Relaxed surfaces of Be3MoN4 (Pmn21)

Miller indices refer to the conventional cell with roughly a = 5.8 Å, b = 5.0 Å, c = 4.7 Å. A slab's termination, or an adsorbate's site, needn't be the most stable one. Unless it was free, the lattice is the bulk crystal's, which may come from another functional.

A (010) slab (12 Be, 4 Mo and 16 N atoms), relaxed in r2SCAN:
32
Lattice="4.6846 0 0 0 5.9086 0 0 0 23.1455" pbc="T T F"
N 4.065 1.434 7.257
N 4.065 4.474 7.257
Be 2.475 1.453 7.538
Be 2.475 4.456 7.538
Be 0.128 0 7.594
N 1.763 0 7.976
N 1.856 2.954 8.022
Mo 4.669 2.954 8.056
Mo 2.252 0 9.875
N 4.082 2.954 9.892
N 4.04 0 10.009
Be 2.373 2.954 10.023
N 1.7 1.536 10.736
Be 4.622 1.518 10.722
N 1.7 4.373 10.736
Be 4.622 4.391 10.722
Be 2.279 1.436 12.424
N 4.042 1.419 12.41
Be 2.279 4.472 12.424
N 4.042 4.49 12.41
Be 0.03 0 13.123
N 1.698 2.954 13.136
N 1.74 0 13.254
Mo 4.594 2.954 13.27
Mo 2.327 0 15.09
N 4.198 0 15.124
N 4.105 2.954 15.17
Be 0.133 1.502 15.608
Be 2.47 2.954 15.552
Be 0.133 4.407 15.608
N 1.722 1.52 15.888
N 1.722 4.388 15.888

A (110) slab (18 Be, 6 Mo and 24 N atoms), relaxed in r2SCAN:
48
Lattice="4.6846 0 0 0 7.8063 0 0 0 25.638" pbc="T T F"
N 1.688 7.16 7.367
Be 0.092 7.143 7.608
N 4.04 5.671 7.702
Be 2.425 5.782 7.884
N 1.662 2.282 8.37
Mo 2.295 0.6 8.561
N 4.178 0.574 8.569
Be 0.086 2.109 8.686
N 1.823 5.001 9.257
Mo 4.65 4.98 9.265
N 4.041 3.245 9.626
Be 2.325 3.307 9.57
Be 0.021 7.779 10.31
N 1.765 7.793 10.281
Be 2.354 6.216 10.631
N 4.114 6.157 10.617
N 1.737 2.736 11.165
Be 4.664 2.733 11.195
Be 2.329 1.087 11.478
N 4.094 1.114 11.468
N 1.759 5.633 12.16
Be 4.684 5.583 12.181
Mo 2.307 3.891 12.489
N 4.162 3.879 12.492
Mo 4.649 0.541 13.149
N 1.82 0.553 13.146
N 4.101 6.605 13.478
Be 2.341 6.655 13.457
N 1.751 3.319 14.17
Be 4.671 3.345 14.16
Be 2.322 1.699 14.443
N 4.079 1.696 14.473
Be 0.012 6.022 15.007
N 1.772 6.081 15.021
Be 2.364 4.459 15.328
N 4.108 4.446 15.357
N 1.698 1.187 16.012
Be 4.667 1.125 16.068
N 4.166 7.238 16.381
Mo 2.308 7.259 16.373
Be 2.428 2.323 16.952
Mo 4.637 3.832 17.077
N 1.836 3.858 17.069
N 4.004 2.15 17.268
Be 0.082 6.456 17.754
N 1.697 6.567 17.936
Be 2.434 5.096 18.03
N 4.03 5.079 18.271

A (120) slab (30 Be, 10 Mo and 40 N atoms), relaxed in r2SCAN:
80
Lattice="4.6846 0 0 0 12.8715 0 0 0 27.1699" pbc="T T F"
N 4.016 3.446 7.357
Be 2.411 3.467 7.548
N 1.677 4.945 7.53
Be 0.08 4.855 7.741
N 4.024 0.551 8.44
N 1.8 2.212 8.469
Mo 4.638 2.261 8.59
Be 2.44 0.69 8.682
Mo 2.301 5.787 9.025
N 4.178 5.773 9.027
Be 0.118 12.285 9.333
N 1.673 7.453 9.352
Be 0.094 7.203 9.602
N 4.058 10.84 9.634
N 1.743 12.446 9.711
Be 2.459 10.955 9.9
N 4.121 3.026 10.299
Be 2.447 3.166 10.508
Be 0.034 4.643 10.503
N 1.774 4.699 10.503
N 4.063 8.034 10.837
Be 2.342 8.095 10.791
N 1.835 9.833 11
Mo 4.664 9.806 10.99
Mo 2.259 0.354 11.441
N 4.045 0.393 11.573
Be 4.65 2.071 11.638
N 1.732 2.114 11.656
Be 2.334 5.418 11.967
N 4.1 5.433 11.956
N 1.745 7.077 12.148
Be 4.671 7.068 12.174
N 4.087 10.513 12.635
Be 2.343 10.532 12.686
N 1.705 12.153 12.835
Be 4.629 12.179 12.835
Be 2.329 2.691 13.224
N 4.084 2.653 13.211
N 1.822 4.412 13.411
Mo 4.65 4.407 13.406
Mo 2.308 7.774 13.764
N 4.165 7.769 13.759
Be 4.671 9.49 13.946
N 1.742 9.528 13.959
Be 2.286 0.002 14.335
N 4.047 0.028 14.335
Be 0.001 1.65 14.484
N 1.744 1.669 14.535
Be 2.329 5.113 14.996
N 4.088 5.105 15.022
N 1.758 6.748 15.214
Be 4.676 6.763 15.203
Be 2.307 10.11 15.531
N 4.075 10.067 15.513
N 1.703 11.788 15.597
Mo 4.601 11.827 15.729
N 4.178 2.348 16.17
Mo 2.322 2.375 16.18
N 1.72 4.148 16.333
Be 0 4.087 16.379
Be 2.377 7.538 16.667
N 4.117 7.482 16.666
Be 0.105 9.015 16.662
N 1.779 9.155 16.871
Be 0.116 1.226 17.27
N 1.716 1.341 17.536
N 4.085 12.607 17.459
Be 2.436 4.978 17.568
N 4.015 4.728 17.818
Be 2.46 12.767 17.837
N 1.836 6.409 18.143
Mo 4.643 6.394 18.145
Be 0.097 11.491 18.488
Mo 2.296 9.92 18.58
N 4.142 9.969 18.701
N 1.682 11.63 18.73
Be 2.422 7.326 19.429
N 4.019 7.237 19.64
Be 0.069 8.714 19.622
N 1.674 8.735 19.813
